Relaxed structures from a DFT study of the reaction Ge2H6(g) → GeH3* + GeH3* (dissociative adsorption) at the two atoms of one dimer (bare Si and bare Si) on otherwise H-covered Si(001)-2×1, with one Sb atom in the nearest like top site that isn't bonded to the site

They can include metastable forms and reference structures, such as a clean host or a free molecule. Learned potentials proposed many of the starting structures, and made any amorphous part.

A slab (H45SbSi111), relaxed in r2SCAN+rVV10 with the first 64 atoms held:
157
Lattice="15.3748 0 0 0 15.3748 0 0 0 27.5" pbc="T T F"
H 1.922 0.789 6
H 5.766 0.789 6
H 9.609 0.789 6
H 13.453 0.789 6
H 1.922 3.055 6
H 5.766 3.055 6
H 9.609 3.055 6
H 13.453 3.055 6
H 1.922 4.633 6
H 5.766 4.633 6
H 9.609 4.633 6
H 13.453 4.633 6
H 1.922 6.899 6
H 5.766 6.899 6
H 9.609 6.899 6
H 13.453 6.899 6
H 1.922 8.476 6
H 5.766 8.476 6
H 9.609 8.476 6
H 13.453 8.476 6
H 1.922 10.742 6
H 5.766 10.742 6
H 9.609 10.742 6
H 13.453 10.742 6
H 1.922 12.32 6
H 5.766 12.32 6
H 9.609 12.32 6
H 13.453 12.32 6
H 1.922 14.586 6
H 5.766 14.586 6
H 9.609 14.586 6
H 13.453 14.586 6
Si 1.922 1.922 6.968
Si 5.766 1.922 6.968
Si 9.609 1.922 6.968
Si 13.453 1.922 6.968
Si 1.922 5.766 6.968
Si 5.766 5.766 6.968
Si 9.609 5.766 6.968
Si 13.453 5.766 6.968
Si 1.922 9.609 6.968
Si 5.766 9.609 6.968
Si 9.609 9.609 6.968
Si 13.453 9.609 6.968
Si 1.922 13.453 6.968
Si 5.766 13.453 6.968
Si 9.609 13.453 6.968
Si 13.453 13.453 6.968
Si 0 1.922 8.327
Si 3.844 1.922 8.327
Si 7.687 1.922 8.327
Si 11.531 1.922 8.327
Si 0 5.766 8.327
Si 3.844 5.766 8.327
Si 7.687 5.766 8.327
Si 11.531 5.766 8.327
Si 0 9.609 8.327
Si 3.844 9.609 8.327
Si 7.687 9.609 8.327
Si 11.531 9.609 8.327
Si 0 13.453 8.327
Si 3.844 13.453 8.327
Si 7.687 13.453 8.327
Si 11.531 13.453 8.327
Si 3.874 0 9.682
Si 7.655 0.001 9.685
Si 11.562 0 9.685
Si 15.34 0 9.685
Si 3.88 3.845 9.688
Si 7.651 3.843 9.682
Si 11.571 3.841 9.677
Si 15.345 3.843 9.685
Si 3.877 7.687 9.685
Si 7.651 7.687 9.688
Si 11.555 7.687 9.689
Si 15.342 7.688 9.685
Si 3.879 11.53 9.685
Si 7.653 11.531 9.681
Si 11.573 11.533 9.675
Si 15.345 11.531 9.684
Si 9.615 3.831 10.939
Si 9.619 11.543 10.936
Si 1.92 0 10.959
Si 9.609 0.003 10.962
Si 1.924 3.844 10.96
Si 1.922 7.687 10.959
Si 9.602 7.684 10.974
Si 1.924 11.531 10.959
Si 5.762 0 11.122
Si 13.45 -0.001 11.127
Si 5.768 3.849 11.136
Si 13.453 3.84 11.125
Si 5.763 7.687 11.134
Si 13.447 7.689 11.122
Si 5.766 11.526 11.129
Si 13.455 11.535 11.123
Si 1.92 1.922 12.275
Si 9.606 1.929 12.273
Si 9.579 5.738 12.273
Si 1.921 5.766 12.276
Si 1.922 9.609 12.275
Si 9.579 9.629 12.265
Si 1.92 13.453 12.274
Si 9.606 13.451 12.267
Si 5.76 1.92 12.526
Si 13.448 1.92 12.531
Si 5.771 5.77 12.547
Si 13.458 5.767 12.522
Si 5.771 9.607 12.541
Si 13.459 9.61 12.522
Si 5.759 13.452 12.521
Si 13.449 13.452 12.532
Si 7.795 1.901 13.749
Si 0.106 1.921 13.769
Si 3.731 1.922 13.77
Si 11.411 1.916 13.77
Si 11.424 5.719 13.763
Si 0.109 5.765 13.771
Si 3.732 5.767 13.773
Si 7.805 5.828 13.789
Si 0.11 9.61 13.77
Si 3.733 9.608 13.771
Si 7.801 9.582 13.79
Si 11.428 9.663 13.762
Si 7.789 13.439 13.753
Si 0.107 13.453 13.768
Si 3.732 13.452 13.767
Si 11.413 13.453 13.766
Si 10.456 7.694 14.531
Si 0.716 0 14.989
Si 3.124 -0.001 14.988
Si 0.714 3.842 14.99
Si 3.123 3.844 14.991
Si 10.837 3.824 15.022
Si 0.714 7.688 14.99
Si 3.122 7.688 14.993
Si 0.717 11.533 14.989
Si 3.125 11.531 14.988
Si 8.368 11.526 14.985
Si 10.772 11.552 15.002
Si 8.386 15.356 14.968
Si 10.794 15.37 14.986
Si 8.25 7.705 15.161
Sb 8.217 3.842 15.431
H 0.179 -0.001 16.382
H 3.659 -0.001 16.382
H 0.175 3.843 16.382
H 3.656 3.842 16.385
H 11.495 3.846 16.362
H 0.172 7.688 16.381
H 3.651 7.689 16.388
H 0.179 11.531 16.382
H 3.658 11.534 16.382
H 7.842 11.547 16.381
H 11.326 11.531 16.387
H 7.843 15.37 16.359
H 11.328 15.371 16.38

A slab (Ge2H51SbSi111), relaxed in r2SCAN+rVV10 with the first 64 atoms held:
165
Lattice="15.3748 0 0 0 15.3748 0 0 0 27.5" pbc="T T F"
H 1.922 0.789 6
H 5.766 0.789 6
H 9.609 0.789 6
H 13.453 0.789 6
H 1.922 3.055 6
H 5.766 3.055 6
H 9.609 3.055 6
H 13.453 3.055 6
H 1.922 4.633 6
H 5.766 4.633 6
H 9.609 4.633 6
H 13.453 4.633 6
H 1.922 6.899 6
H 5.766 6.899 6
H 9.609 6.899 6
H 13.453 6.899 6
H 1.922 8.476 6
H 5.766 8.476 6
H 9.609 8.476 6
H 13.453 8.476 6
H 1.922 10.742 6
H 5.766 10.742 6
H 9.609 10.742 6
H 13.453 10.742 6
H 1.922 12.32 6
H 5.766 12.32 6
H 9.609 12.32 6
H 13.453 12.32 6
H 1.922 14.586 6
H 5.766 14.586 6
H 9.609 14.586 6
H 13.453 14.586 6
Si 1.922 1.922 6.968
Si 5.766 1.922 6.968
Si 9.609 1.922 6.968
Si 13.453 1.922 6.968
Si 1.922 5.766 6.968
Si 5.766 5.766 6.968
Si 9.609 5.766 6.968
Si 13.453 5.766 6.968
Si 1.922 9.609 6.968
Si 5.766 9.609 6.968
Si 9.609 9.609 6.968
Si 13.453 9.609 6.968
Si 1.922 13.453 6.968
Si 5.766 13.453 6.968
Si 9.609 13.453 6.968
Si 13.453 13.453 6.968
Si 0 1.922 8.327
Si 3.844 1.922 8.327
Si 7.687 1.922 8.327
Si 11.531 1.922 8.327
Si 0 5.766 8.327
Si 3.844 5.766 8.327
Si 7.687 5.766 8.327
Si 11.531 5.766 8.327
Si 0 9.609 8.327
Si 3.844 9.609 8.327
Si 7.687 9.609 8.327
Si 11.531 9.609 8.327
Si 0 13.453 8.327
Si 3.844 13.453 8.327
Si 7.687 13.453 8.327
Si 11.531 13.453 8.327
Si 3.878 0 9.686
Si 7.658 0.001 9.686
Si 11.563 0 9.684
Si 15.342 -0.001 9.681
Si 3.874 3.844 9.686
Si 7.65 3.843 9.682
Si 11.564 3.843 9.682
Si 15.336 3.846 9.688
Si 3.876 7.687 9.685
Si 7.663 7.687 9.686
Si 11.569 7.688 9.683
Si 15.342 7.687 9.685
Si 3.874 11.531 9.683
Si 7.652 11.532 9.68
Si 11.568 11.533 9.679
Si 15.337 11.529 9.687
Si 9.606 3.839 10.947
Si 9.61 11.541 10.942
Si 9.611 0.005 10.964
Si 1.919 3.844 10.96
Si 1.923 7.685 10.961
Si 9.617 7.687 10.962
Si 1.92 11.528 10.959
Si 1.921 15.372 10.956
Si 5.77 0 11.129
Si 5.764 3.842 11.128
Si 13.445 3.851 11.135
Si 5.77 7.687 11.122
Si 13.456 7.689 11.128
Si 5.763 11.531 11.123
Si 13.448 11.523 11.133
Si 13.454 15.372 11.121
Si 1.917 1.919 12.271
Si 9.613 1.933 12.277
Si 1.919 5.764 12.281
Si 9.65 5.753 12.269
Si 1.92 9.607 12.278
Si 9.652 9.623 12.259
Si 1.921 13.451 12.274
Si 9.615 13.453 12.269
Si 5.766 1.923 12.534
Si 13.448 1.918 12.52
Si 5.76 5.769 12.529
Si 13.427 5.775 12.539
Si 5.764 9.606 12.523
Si 13.431 9.603 12.541
Si 5.767 13.449 12.529
Si 13.452 13.452 12.523
Si 7.813 5.76 13.732
Si 7.813 9.652 13.732
Si 0.102 1.917 13.762
Si 3.73 1.916 13.765
Si 7.806 1.906 13.761
Si 11.422 1.924 13.767
Si 0.094 5.766 13.762
Si 3.733 5.759 13.783
Si 11.407 5.855 13.807
Si 11.409 9.533 13.805
Si 0.099 9.607 13.763
Si 3.735 9.607 13.773
Si 0.107 13.45 13.766
Si 7.802 13.442 13.762
Si 11.425 13.447 13.766
Si 3.735 13.451 13.767
Si 8.709 7.71 14.677
Si 0.699 3.842 14.98
Si 3.105 3.83 14.985
Si 10.923 3.872 14.985
Si 0.699 7.685 14.984
Si 3.103 7.686 14.985
Si 0.713 11.527 14.985
Si 3.122 11.531 14.988
Si 8.444 11.537 14.983
Si 10.851 11.507 14.974
Si 0.714 15.372 14.985
Si 3.122 15.371 14.987
Si 8.405 15.36 14.978
Si 10.814 15.371 14.982
Si 11.002 7.695 15.28
Sb 8.294 3.853 15.434
H 11.541 3.844 16.345
H 7.956 7.542 16.294
H 5.975 9.039 16.346
H 3.659 0 16.381
H 11.344 -0.002 16.378
H 0.172 3.839 16.377
H 3.621 3.805 16.386
H 0.178 7.685 16.383
H 3.613 7.694 16.392
H 0.183 11.529 16.381
H 3.659 11.533 16.382
H 7.884 11.514 16.369
H 11.36 11.534 16.378
H 0.18 15.373 16.38
H 7.864 15.371 16.37
H 5.29 5.366 17.03
Ge 6.836 8.171 17.253
Ge 5.748 6.239 18.183
H 7.659 9.029 18.204
H 4.558 6.702 19.011
H 6.747 5.5 19.059

A slab (Ge2H51SbSi111), relaxed in r2SCAN+rVV10 with the first 64 atoms held:
165
Lattice="15.3748 0 0 0 15.3748 0 0 0 27.5" pbc="T T F"
H 1.922 0.789 6
H 5.766 0.789 6
H 9.609 0.789 6
H 13.453 0.789 6
H 1.922 3.055 6
H 5.766 3.055 6
H 9.609 3.055 6
H 13.453 3.055 6
H 1.922 4.633 6
H 5.766 4.633 6
H 9.609 4.633 6
H 13.453 4.633 6
H 1.922 6.899 6
H 5.766 6.899 6
H 9.609 6.899 6
H 13.453 6.899 6
H 1.922 8.476 6
H 5.766 8.476 6
H 9.609 8.476 6
H 13.453 8.476 6
H 1.922 10.742 6
H 5.766 10.742 6
H 9.609 10.742 6
H 13.453 10.742 6
H 1.922 12.32 6
H 5.766 12.32 6
H 9.609 12.32 6
H 13.453 12.32 6
H 1.922 14.586 6
H 5.766 14.586 6
H 9.609 14.586 6
H 13.453 14.586 6
Si 1.922 1.922 6.968
Si 5.766 1.922 6.968
Si 9.609 1.922 6.968
Si 13.453 1.922 6.968
Si 1.922 5.766 6.968
Si 5.766 5.766 6.968
Si 9.609 5.766 6.968
Si 13.453 5.766 6.968
Si 1.922 9.609 6.968
Si 5.766 9.609 6.968
Si 9.609 9.609 6.968
Si 13.453 9.609 6.968
Si 1.922 13.453 6.968
Si 5.766 13.453 6.968
Si 9.609 13.453 6.968
Si 13.453 13.453 6.968
Si 0 1.922 8.327
Si 3.844 1.922 8.327
Si 7.687 1.922 8.327
Si 11.531 1.922 8.327
Si 0 5.766 8.327
Si 3.844 5.766 8.327
Si 7.687 5.766 8.327
Si 11.531 5.766 8.327
Si 0 9.609 8.327
Si 3.844 9.609 8.327
Si 7.687 9.609 8.327
Si 11.531 9.609 8.327
Si 0 13.453 8.327
Si 3.844 13.453 8.327
Si 7.687 13.453 8.327
Si 11.531 13.453 8.327
Si 3.875 0 9.682
Si 7.655 0 9.685
Si 11.563 -0.001 9.684
Si 15.341 0 9.685
Si 3.882 3.846 9.689
Si 7.651 3.843 9.683
Si 11.566 3.843 9.682
Si 15.344 3.844 9.686
Si 3.879 7.687 9.685
Si 7.651 7.686 9.686
Si 11.558 7.687 9.684
Si 15.345 7.687 9.683
Si 3.881 11.529 9.686
Si 7.651 11.533 9.681
Si 11.568 11.533 9.679
Si 15.346 11.532 9.683
Si 9.61 3.837 10.949
Si 9.611 11.54 10.942
Si 1.921 0 10.959
Si 9.61 0.001 10.962
Si 1.924 3.845 10.96
Si 1.924 7.687 10.959
Si 9.605 7.682 10.964
Si 1.925 11.53 10.959
Si 13.45 -0.001 11.127
Si 13.452 3.842 11.126
Si 5.771 3.853 11.139
Si 5.764 7.688 11.133
Si 13.451 7.687 11.117
Si 5.768 11.522 11.133
Si 13.455 11.536 11.121
Si 5.763 15.373 11.123
Si 1.92 1.922 12.275
Si 9.607 1.927 12.274
Si 9.576 5.749 12.275
Si 1.924 5.767 12.278
Si 1.926 9.609 12.275
Si 9.569 9.62 12.256
Si 9.606 13.45 12.271
Si 1.921 13.453 12.274
Si 5.76 1.92 12.523
Si 13.448 1.921 12.531
Si 5.785 5.776 12.55
Si 13.455 5.77 12.522
Si 5.786 9.603 12.545
Si 13.461 9.608 12.514
Si 5.763 13.45 12.522
Si 13.45 13.452 12.531
Si 7.794 1.896 13.747
Si 11.415 9.651 13.723
Si 0.106 1.921 13.769
Si 3.733 1.922 13.77
Si 11.411 1.918 13.771
Si 11.414 5.743 13.751
Si 0.107 5.767 13.771
Si 3.739 5.769 13.772
Si 7.815 5.874 13.799
Si 7.812 9.542 13.801
Si 0.11 9.611 13.767
Si 3.741 9.607 13.768
Si 7.791 13.431 13.759
Si 11.416 13.45 13.769
Si 0.108 13.453 13.767
Si 3.735 13.452 13.767
Si 10.516 7.706 14.675
Si 0.717 -0.001 14.987
Si 3.126 -0.001 14.987
Si 0.716 3.843 14.988
Si 3.126 3.846 14.989
Si 10.838 3.839 15.008
Si 0.717 7.69 14.987
Si 3.126 7.689 14.992
Si 0.719 11.532 14.986
Si 3.128 11.529 14.986
Si 8.374 11.504 14.974
Si 10.78 11.532 14.985
Si 8.386 15.353 14.97
Si 10.794 15.369 14.988
Si 8.227 7.707 15.265
Sb 8.214 3.852 15.408
H 11.433 7.922 16.205
H 0.181 -0.001 16.381
H 3.659 -0.001 16.382
H 0.178 3.844 16.382
H 3.656 3.843 16.385
H 11.487 3.854 16.355
H 0.177 7.694 16.381
H 3.652 7.69 16.389
H 0.182 11.529 16.38
H 3.658 11.533 16.382
H 7.859 11.528 16.376
H 11.34 11.495 16.37
H 7.845 15.371 16.362
H 11.328 15.372 16.383
H 12.977 6.224 17.088
Ge 11.972 7.265 17.562
H 9.385 5.359 17.939
H 12.694 8.448 18.202
Ge 10.064 6.441 18.759
H 9.126 7.601 19.035
H 10.595 5.866 20.07

A slab (Ge2H51SbSi111), relaxed in r2SCAN+rVV10 with the first 64 atoms held:
165
Lattice="15.3748 0 0 0 15.3748 0 0 0 27.5" pbc="T T F"
H 1.922 0.789 6
H 5.766 0.789 6
H 9.609 0.789 6
H 13.453 0.789 6
H 1.922 3.055 6
H 5.766 3.055 6
H 9.609 3.055 6
H 13.453 3.055 6
H 1.922 4.633 6
H 5.766 4.633 6
H 9.609 4.633 6
H 13.453 4.633 6
H 1.922 6.899 6
H 5.766 6.899 6
H 9.609 6.899 6
H 13.453 6.899 6
H 1.922 8.476 6
H 5.766 8.476 6
H 9.609 8.476 6
H 13.453 8.476 6
H 1.922 10.742 6
H 5.766 10.742 6
H 9.609 10.742 6
H 13.453 10.742 6
H 1.922 12.32 6
H 5.766 12.32 6
H 9.609 12.32 6
H 13.453 12.32 6
H 1.922 14.586 6
H 5.766 14.586 6
H 9.609 14.586 6
H 13.453 14.586 6
Si 1.922 1.922 6.968
Si 5.766 1.922 6.968
Si 9.609 1.922 6.968
Si 13.453 1.922 6.968
Si 1.922 5.766 6.968
Si 5.766 5.766 6.968
Si 9.609 5.766 6.968
Si 13.453 5.766 6.968
Si 1.922 9.609 6.968
Si 5.766 9.609 6.968
Si 9.609 9.609 6.968
Si 13.453 9.609 6.968
Si 1.922 13.453 6.968
Si 5.766 13.453 6.968
Si 9.609 13.453 6.968
Si 13.453 13.453 6.968
Si 0 1.922 8.327
Si 3.844 1.922 8.327
Si 7.687 1.922 8.327
Si 11.531 1.922 8.327
Si 0 5.766 8.327
Si 3.844 5.766 8.327
Si 7.687 5.766 8.327
Si 11.531 5.766 8.327
Si 0 9.609 8.327
Si 3.844 9.609 8.327
Si 7.687 9.609 8.327
Si 11.531 9.609 8.327
Si 0 13.453 8.327
Si 3.844 13.453 8.327
Si 7.687 13.453 8.327
Si 11.531 13.453 8.327
Si 3.875 0 9.683
Si 7.655 0.001 9.685
Si 11.562 0 9.684
Si 15.341 0 9.685
Si 3.882 3.845 9.688
Si 7.65 3.843 9.683
Si 11.565 3.843 9.681
Si 15.344 3.843 9.685
Si 3.879 7.687 9.685
Si 7.651 7.687 9.686
Si 11.557 7.687 9.684
Si 15.344 7.687 9.683
Si 3.881 11.529 9.686
Si 7.652 11.532 9.682
Si 11.567 11.532 9.679
Si 15.345 11.531 9.684
Si 9.609 3.837 10.948
Si 9.613 11.538 10.944
Si 1.921 0 10.959
Si 9.609 0.003 10.961
Si 1.924 3.844 10.959
Si 1.923 7.687 10.959
Si 9.605 7.686 10.963
Si 1.924 11.53 10.958
Si 13.45 0 11.126
Si 13.452 3.841 11.125
Si 5.77 3.853 11.138
Si 5.764 7.688 11.133
Si 13.45 7.689 11.117
Si 5.768 11.521 11.133
Si 13.454 11.534 11.122
Si 5.763 15.373 11.123
Si 1.921 1.922 12.275
Si 9.607 1.929 12.275
Si 1.924 5.766 12.276
Si 9.569 5.751 12.27
Si 1.925 9.608 12.276
Si 9.573 9.62 12.264
Si 1.921 13.452 12.274
Si 9.604 13.451 12.268
Si 5.761 1.92 12.525
Si 13.448 1.921 12.531
Si 5.782 5.775 12.548
Si 13.456 5.77 12.518
Si 5.786 9.603 12.546
Si 13.458 9.608 12.519
Si 5.763 13.449 12.522
Si 13.45 13.452 12.529
Si 7.795 1.899 13.75
Si 11.41 5.735 13.738
Si 11.416 9.646 13.739
Si 0.106 1.921 13.768
Si 3.733 1.922 13.77
Si 11.412 1.918 13.773
Si 0.107 5.765 13.768
Si 3.738 5.769 13.771
Si 7.81 5.874 13.798
Si 7.811 9.54 13.805
Si 0.109 9.61 13.767
Si 3.74 9.606 13.769
Si 7.791 13.431 13.76
Si 0.107 13.453 13.767
Si 3.734 13.451 13.767
Si 11.415 13.453 13.763
Si 10.521 7.694 14.682
Si 0.717 -0.001 14.987
Si 3.125 -0.001 14.987
Si 0.717 3.843 14.987
Si 3.126 3.846 14.988
Si 10.837 3.841 15.006
Si 0.715 7.688 14.986
Si 3.124 7.688 14.992
Si 0.718 11.532 14.986
Si 3.127 11.528 14.986
Si 8.375 11.505 14.976
Si 10.782 11.54 14.984
Si 8.386 15.354 14.971
Si 10.795 15.369 14.987
Si 8.225 7.702 15.267
Sb 8.215 3.856 15.411
H 11.499 7.563 16.177
H 0.181 -0.001 16.381
H 3.658 -0.001 16.382
H 0.178 3.845 16.38
H 3.656 3.843 16.384
H 11.494 3.873 16.35
H 0.171 7.687 16.378
H 3.65 7.689 16.389
H 0.18 11.529 16.38
H 3.657 11.533 16.382
H 7.863 11.532 16.38
H 11.345 11.528 16.368
H 7.848 15.371 16.364
H 11.33 15.367 16.382
H 10.413 9.254 17.632
Ge 11.308 8.029 17.703
H 9.294 5.515 18.021
H 12.738 8.422 18.072
Ge 10.418 6.113 18.847
H 11.55 5.117 19.043
H 9.906 6.591 20.199

A slab (Ge2H51SbSi111), relaxed in r2SCAN+rVV10 with the first 64 atoms held:
165
Lattice="15.3748 0 0 0 15.3748 0 0 0 27.5" pbc="T T F"
H 1.922 0.789 6
H 5.766 0.789 6
H 9.609 0.789 6
H 13.453 0.789 6
H 1.922 3.055 6
H 5.766 3.055 6
H 9.609 3.055 6
H 13.453 3.055 6
H 1.922 4.633 6
H 5.766 4.633 6
H 9.609 4.633 6
H 13.453 4.633 6
H 1.922 6.899 6
H 5.766 6.899 6
H 9.609 6.899 6
H 13.453 6.899 6
H 1.922 8.476 6
H 5.766 8.476 6
H 9.609 8.476 6
H 13.453 8.476 6
H 1.922 10.742 6
H 5.766 10.742 6
H 9.609 10.742 6
H 13.453 10.742 6
H 1.922 12.32 6
H 5.766 12.32 6
H 9.609 12.32 6
H 13.453 12.32 6
H 1.922 14.586 6
H 5.766 14.586 6
H 9.609 14.586 6
H 13.453 14.586 6
Si 1.922 1.922 6.968
Si 5.766 1.922 6.968
Si 9.609 1.922 6.968
Si 13.453 1.922 6.968
Si 1.922 5.766 6.968
Si 5.766 5.766 6.968
Si 9.609 5.766 6.968
Si 13.453 5.766 6.968
Si 1.922 9.609 6.968
Si 5.766 9.609 6.968
Si 9.609 9.609 6.968
Si 13.453 9.609 6.968
Si 1.922 13.453 6.968
Si 5.766 13.453 6.968
Si 9.609 13.453 6.968
Si 13.453 13.453 6.968
Si 0 1.922 8.327
Si 3.844 1.922 8.327
Si 7.687 1.922 8.327
Si 11.531 1.922 8.327
Si 0 5.766 8.327
Si 3.844 5.766 8.327
Si 7.687 5.766 8.327
Si 11.531 5.766 8.327
Si 0 9.609 8.327
Si 3.844 9.609 8.327
Si 7.687 9.609 8.327
Si 11.531 9.609 8.327
Si 0 13.453 8.327
Si 3.844 13.453 8.327
Si 7.687 13.453 8.327
Si 11.531 13.453 8.327
Si 3.877 0 9.684
Si 7.656 0.001 9.685
Si 11.564 0 9.684
Si 15.343 0 9.684
Si 3.876 3.844 9.685
Si 7.653 3.844 9.683
Si 11.566 3.843 9.682
Si 15.342 3.844 9.685
Si 3.877 7.687 9.684
Si 7.656 7.687 9.685
Si 11.564 7.688 9.684
Si 15.343 7.687 9.684
Si 3.874 11.531 9.683
Si 7.652 11.532 9.682
Si 11.565 11.531 9.682
Si 15.341 11.531 9.684
Si 1.922 0 10.959
Si 9.611 0.003 10.962
Si 1.922 3.844 10.96
Si 9.61 3.841 10.952
Si 1.922 7.687 10.96
Si 9.611 7.684 10.961
Si 1.92 11.531 10.959
Si 9.609 11.533 10.95
Si 5.766 0 11.126
Si 13.453 -0.001 11.125
Si 5.765 3.844 11.128
Si 13.452 3.844 11.128
Si 5.766 7.688 11.126
Si 13.453 7.689 11.124
Si 5.762 11.531 11.122
Si 13.452 11.531 11.126
Si 1.921 1.922 12.276
Si 9.611 1.929 12.276
Si 1.923 5.766 12.277
Si 9.615 5.754 12.271
Si 1.919 9.609 12.276
Si 9.606 9.614 12.266
Si 1.921 13.453 12.275
Si 9.61 13.451 12.27
Si 5.763 1.922 12.53
Si 13.452 1.92 12.528
Si 5.764 5.766 12.53
Si 13.452 5.768 12.528
Si 5.762 9.612 12.525
Si 13.451 9.609 12.528
Si 5.763 13.45 12.525
Si 13.452 13.453 12.528
Si 7.806 5.783 13.746
Si 0.108 1.922 13.769
Si 3.733 1.922 13.772
Si 7.801 1.902 13.754
Si 11.419 1.917 13.769
Si 0.108 5.766 13.769
Si 3.736 5.766 13.774
Si 11.418 5.772 13.767
Si 0.106 9.609 13.77
Si 3.733 9.611 13.768
Si 7.795 9.62 13.758
Si 11.415 9.611 13.759
Si 7.796 13.44 13.759
Si 0.108 13.453 13.768
Si 3.733 13.453 13.768
Si 11.42 13.451 13.767
Si 0.717 -0.001 14.988
Si 3.125 -0.001 14.989
Si 0.715 3.844 14.989
Si 3.125 3.844 14.992
Si 10.88 3.844 15.004
Si 0.719 7.688 14.986
Si 3.124 7.69 14.987
Si 8.391 7.7 14.975
Si 10.801 7.696 14.987
Si 0.716 11.531 14.989
Si 3.125 11.531 14.988
Si 8.404 11.53 14.987
Si 10.812 11.53 14.987
Si 8.395 15.357 14.975
Si 10.804 15.37 14.987
Sb 8.253 3.844 15.432
H 0.181 -0.001 16.382
H 0.178 3.844 16.383
H 3.66 3.843 16.386
H 11.519 3.838 16.354
H 0.198 7.685 16.385
H 3.644 7.695 16.386
H 0.18 11.531 16.383
H 3.661 11.531 16.382
H 7.865 11.538 16.379
H 11.352 11.529 16.379
H 3.66 15.373 16.383
H 7.853 15.372 16.366
H 11.337 15.371 16.381
H 6.075 7.107 17.15
Ge 7.509 7.633 17.181
Ge 11.645 7.737 17.205
H 13.14 8.048 17.192
H 7.502 9.025 17.809
H 11.434 6.394 17.9
H 10.936 8.817 18.02
H 8.338 6.709 18.07

A slab (Ge2H51SbSi111), relaxed in r2SCAN+rVV10 with the first 64 atoms held:
165
Lattice="15.3748 0 0 0 15.3748 0 0 0 27.5" pbc="T T F"
H 1.922 0.789 6
H 5.766 0.789 6
H 9.609 0.789 6
H 13.453 0.789 6
H 1.922 3.055 6
H 5.766 3.055 6
H 9.609 3.055 6
H 13.453 3.055 6
H 1.922 4.633 6
H 5.766 4.633 6
H 9.609 4.633 6
H 13.453 4.633 6
H 1.922 6.899 6
H 5.766 6.899 6
H 9.609 6.899 6
H 13.453 6.899 6
H 1.922 8.476 6
H 5.766 8.476 6
H 9.609 8.476 6
H 13.453 8.476 6
H 1.922 10.742 6
H 5.766 10.742 6
H 9.609 10.742 6
H 13.453 10.742 6
H 1.922 12.32 6
H 5.766 12.32 6
H 9.609 12.32 6
H 13.453 12.32 6
H 1.922 14.586 6
H 5.766 14.586 6
H 9.609 14.586 6
H 13.453 14.586 6
Si 1.922 1.922 6.968
Si 5.766 1.922 6.968
Si 9.609 1.922 6.968
Si 13.453 1.922 6.968
Si 1.922 5.766 6.968
Si 5.766 5.766 6.968
Si 9.609 5.766 6.968
Si 13.453 5.766 6.968
Si 1.922 9.609 6.968
Si 5.766 9.609 6.968
Si 9.609 9.609 6.968
Si 13.453 9.609 6.968
Si 1.922 13.453 6.968
Si 5.766 13.453 6.968
Si 9.609 13.453 6.968
Si 13.453 13.453 6.968
Si 0 1.922 8.327
Si 3.844 1.922 8.327
Si 7.687 1.922 8.327
Si 11.531 1.922 8.327
Si 0 5.766 8.327
Si 3.844 5.766 8.327
Si 7.687 5.766 8.327
Si 11.531 5.766 8.327
Si 0 9.609 8.327
Si 3.844 9.609 8.327
Si 7.687 9.609 8.327
Si 11.531 9.609 8.327
Si 0 13.453 8.327
Si 3.844 13.453 8.327
Si 7.687 13.453 8.327
Si 11.531 13.453 8.327
Si 3.878 0 9.685
Si 7.658 0.001 9.686
Si 11.563 0 9.684
Si 15.342 -0.001 9.681
Si 3.874 3.844 9.686
Si 7.65 3.843 9.682
Si 11.564 3.843 9.682
Si 15.336 3.846 9.688
Si 3.876 7.687 9.685
Si 7.663 7.686 9.686
Si 11.569 7.688 9.683
Si 15.342 7.687 9.685
Si 3.874 11.531 9.683
Si 7.652 11.532 9.68
Si 11.568 11.533 9.679
Si 15.337 11.529 9.687
Si 9.605 3.84 10.948
Si 9.61 11.541 10.942
Si 9.611 0.006 10.964
Si 1.919 3.844 10.96
Si 1.923 7.685 10.961
Si 9.618 7.687 10.962
Si 1.92 11.528 10.959
Si 1.922 15.371 10.956
Si 5.77 -0.001 11.128
Si 5.764 3.843 11.129
Si 13.445 3.851 11.135
Si 5.77 7.686 11.122
Si 13.456 7.689 11.128
Si 5.763 11.532 11.123
Si 13.448 11.524 11.133
Si 13.454 15.372 11.121
Si 1.917 1.918 12.271
Si 9.614 1.933 12.278
Si 1.92 5.764 12.281
Si 9.65 5.753 12.27
Si 1.92 9.607 12.277
Si 9.653 9.623 12.258
Si 1.922 13.45 12.274
Si 9.615 13.453 12.269
Si 5.766 1.923 12.534
Si 13.447 1.918 12.52
Si 5.76 5.769 12.53
Si 13.428 5.775 12.539
Si 5.765 9.607 12.523
Si 13.432 9.603 12.54
Si 5.767 13.449 12.529
Si 13.452 13.452 12.523
Si 7.813 5.761 13.734
Si 7.814 9.653 13.732
Si 0.101 1.916 13.762
Si 3.729 1.915 13.764
Si 7.806 1.906 13.761
Si 11.422 1.925 13.769
Si 0.095 5.766 13.762
Si 3.733 5.759 13.784
Si 11.408 5.854 13.807
Si 11.411 9.534 13.803
Si 0.1 9.607 13.763
Si 3.736 9.608 13.771
Si 0.107 13.45 13.766
Si 7.803 13.442 13.762
Si 11.425 13.447 13.766
Si 3.735 13.45 13.768
Si 8.712 7.712 14.677
Si 0.698 3.842 14.979
Si 3.104 3.828 14.984
Si 10.921 3.873 14.988
Si 0.701 7.686 14.985
Si 3.106 7.687 14.985
Si 0.713 11.526 14.986
Si 3.123 11.53 14.988
Si 8.445 11.537 14.983
Si 10.852 11.507 14.974
Si 0.714 15.372 14.985
Si 3.122 15.371 14.987
Si 8.405 15.36 14.978
Si 10.814 15.371 14.983
Si 11.005 7.696 15.278
Sb 8.292 3.852 15.433
H 7.973 7.56 16.3
H 3.659 0.001 16.381
H 0.172 3.838 16.376
H 3.617 3.801 16.386
H 11.529 3.847 16.352
H 0.178 7.686 16.383
H 3.619 7.697 16.39
H 6.007 9.074 16.418
H 0.183 11.529 16.381
H 3.66 11.527 16.383
H 7.886 11.511 16.369
H 11.362 11.534 16.378
H 0.18 15.373 16.379
H 7.863 15.371 16.37
H 11.344 15.373 16.379
H 5.3 5.378 16.916
Ge 6.857 8.155 17.284
Ge 5.759 6.187 18.116
H 7.689 8.959 18.274
H 6.754 5.4 18.953
H 4.568 6.616 18.961
